Relaxed crystal structures

Pd9Si2 (Pnma), relaxed in PBEsol:
{"group": "Pnma", "cell": {"a": 9.018, "b": 7.399, "c": 9.393}, "sites": [["Pd", "4c", 0.0514, 0.25, 0.164], ["Pd", "4c", 0.058, 0.25, 0.47], ["Pd", "4c", 0.352, 0.25, 0.5678], ["Pd", "8d", 0.1027, 0.5654, 0.3187], ["Pd", "8d", 0.1115, 0.0568, 0.9067], ["Pd", "8d", 0.1823, 0.5582, 0.6206], ["Si", "4c", 0.1323, 0.25, 0.7118], ["Si", "4c", 0.273, 0.25, 0.3215]]}
